Relaxed structures: P63mc CdBr2(0001) on Fm-3m BaSe(100)

5 cells of CdBr2(0001) on 3 of BaSe(100), with [1-100] along [001]; the film is strained by −0.6% and −4.4% in the plane and +2.9% along its normal. The learned potential PET-MAD placed the film on the substrate, for up to three pairs of terminations. DFT then relaxed up to 6 Å on each side of the interface, with the rest of the substrate held and the rest of the film rigid, and the same atoms of each slab alone.

The interface (18 Ba, 40 Br, 20 Cd and 18 Se atoms), relaxed in r2SCAN+rVV10:
96
Lattice="4.6734 4.6734 0 -9.3468 4.6734 0 0 0 56" pbc="T T F"
Se 0.002 0.005 6.845
Se -4.672 4.679 6.845
Se 0.002 4.679 6.845
Ba -2.334 2.341 6.867
Ba 2.339 2.341 6.867
Ba -2.334 7.014 6.867
Ba 0.003 0.005 10.097
Se -2.335 2.343 10.102
Se 2.338 2.343 10.102
Ba -4.67 4.679 10.097
Ba 0.003 4.679 10.097
Se -2.335 7.017 10.102
Se 0 0 13.417
Ba -2.337 2.337 13.417
Ba 2.337 2.337 13.417
Se -4.673 4.673 13.417
Se 0 4.673 13.417
Ba -2.337 7.01 13.417
Ba 0 0 16.722
Se -2.337 2.337 16.722
Se 2.337 2.337 16.722
Ba -4.673 4.673 16.722
Ba 0 4.673 16.722
Se -2.337 7.01 16.722
Se 0 0 20.036
Ba -2.34 2.335 20.034
Ba 2.335 2.336 20.031
Se -4.677 4.67 20.04
Se -0.003 4.671 20.04
Ba -2.34 7.006 20.034
Se -2.344 2.331 23.285
Se 2.343 2.344 23.278
Ba -4.678 4.67 23.297
Ba -0.004 4.669 23.297
Ba 4.668 4.668 23.288
Se -2.348 6.999 23.286
Br 0.999 1.221 26.629
Br 1.959 4.974 26.621
Br -4.574 6.856 26.622
Br -5.462 3.148 26.669
Br -1.746 4.098 26.657
Cd -1.139 1.885 28.24
Cd 2.607 2.821 28.219
Cd -3.936 4.704 28.308
Cd -0.185 5.621 28.301
Cd -3.008 8.427 28.25
Br -3.279 2.517 29.886
Br 0.447 3.432 29.866
Br 4.163 4.384 29.858
Br -6.128 5.342 29.868
Br -2.365 6.283 29.887
Br 1.111 1.326 33.051
Br -5.432 3.196 33.051
Br -1.693 4.13 33.051
Br 2.046 5.065 33.051
Br -4.497 6.934 33.051
Cd -3.261 2.564 34.668
Cd 0.478 3.499 34.668
Cd 4.217 4.434 34.668
Cd -6.065 5.369 34.668
Cd -2.326 6.303 34.668
Br -1.085 1.935 36.292
Br 2.654 2.869 36.292
Br -3.889 4.739 36.292
Br -0.151 5.673 36.292
Br -2.955 8.478 36.292
Br 1.099 1.314 39.541
Br -5.444 3.183 39.541
Br -1.705 4.118 39.541
Br 2.034 5.053 39.541
Br -4.509 6.922 39.541
Cd -1.073 1.945 41.159
Cd 2.666 2.879 41.159
Cd -7.616 3.814 41.159
Cd -3.877 4.749 41.159
Cd -0.138 5.684 41.159
Br -3.249 2.576 42.783
Br 0.49 3.511 42.783
Br 4.228 4.445 42.783
Br -6.053 5.38 42.783
Br -2.314 6.315 42.783
Br 1.2 1.415 45.971
Br -5.343 3.284 45.971
Br -1.604 4.219 45.971
Br 2.134 5.154 45.971
Br -4.408 7.023 45.971
Cd -3.173 2.653 47.581
Cd 0.566 3.587 47.581
Cd 4.304 4.522 47.581
Cd -5.977 5.457 47.581
Cd -2.238 6.391 47.581
Br -1.004 2.016 49.2
Br 2.734 2.95 49.2
Br -7.547 3.885 49.2
Br -3.808 4.82 49.2
Br -0.07 5.755 49.2

The strained slab of P63mc CdBr2(0001) alone (40 Br and 20 Cd atoms), relaxed in r2SCAN+rVV10:
60
Lattice="4.6734 4.6734 0 -9.3468 4.6734 0 0 0 35.84" pbc="T T F"
Br 1.023 1.236 6.636
Br -5.518 3.105 6.638
Br -1.782 4.041 6.638
Br 1.956 4.976 6.636
Br -4.583 6.844 6.637
Cd 2.592 2.806 8.25
Cd -1.148 1.87 8.251
Cd -3.952 4.674 8.256
Cd -0.214 5.608 8.255
Cd -3.016 8.413 8.251
Br -3.317 2.503 9.864
Br 0.422 3.436 9.862
Br 4.162 4.373 9.861
Br -6.122 5.308 9.862
Br -2.383 6.243 9.863
Br 1.095 1.312 13.055
Br -5.448 3.181 13.055
Br -1.709 4.116 13.055
Br 2.029 5.051 13.055
Br -4.513 6.92 13.055
Cd -3.277 2.55 14.672
Cd 0.462 3.485 14.672
Cd 4.2 4.419 14.672
Cd -6.081 5.354 14.672
Cd -2.342 6.289 14.672
Br -1.102 1.92 16.296
Br 2.637 2.855 16.296
Br -3.906 4.724 16.296
Br -0.167 5.659 16.296
Br -2.971 8.463 16.296
Br 1.083 1.3 19.545
Br -5.46 3.169 19.545
Br -1.721 4.104 19.545
Br 2.017 5.038 19.545
Br -4.525 6.908 19.545
Cd -1.089 1.93 21.163
Cd 2.65 2.865 21.163
Cd -3.893 4.734 21.163
Cd -0.154 5.669 21.163
Cd -2.958 8.473 21.163
Br -3.265 2.562 22.787
Br 0.473 3.496 22.787
Br 4.212 4.431 22.787
Br -6.069 5.366 22.787
Br -2.331 6.3 22.787
Br 1.183 1.4 25.975
Br -5.359 3.27 25.975
Br -1.621 4.204 25.975
Br 2.118 5.139 25.975
Br -4.425 7.009 25.975
Cd -3.189 2.638 27.585
Cd 0.549 3.573 27.585
Cd 4.288 4.508 27.585
Cd -5.993 5.442 27.585
Cd -2.255 6.377 27.585
Br -1.021 2.001 29.204
Br 2.718 2.936 29.204
Br -7.563 3.871 29.204
Br -3.825 4.805 29.204
Br -0.086 5.74 29.204
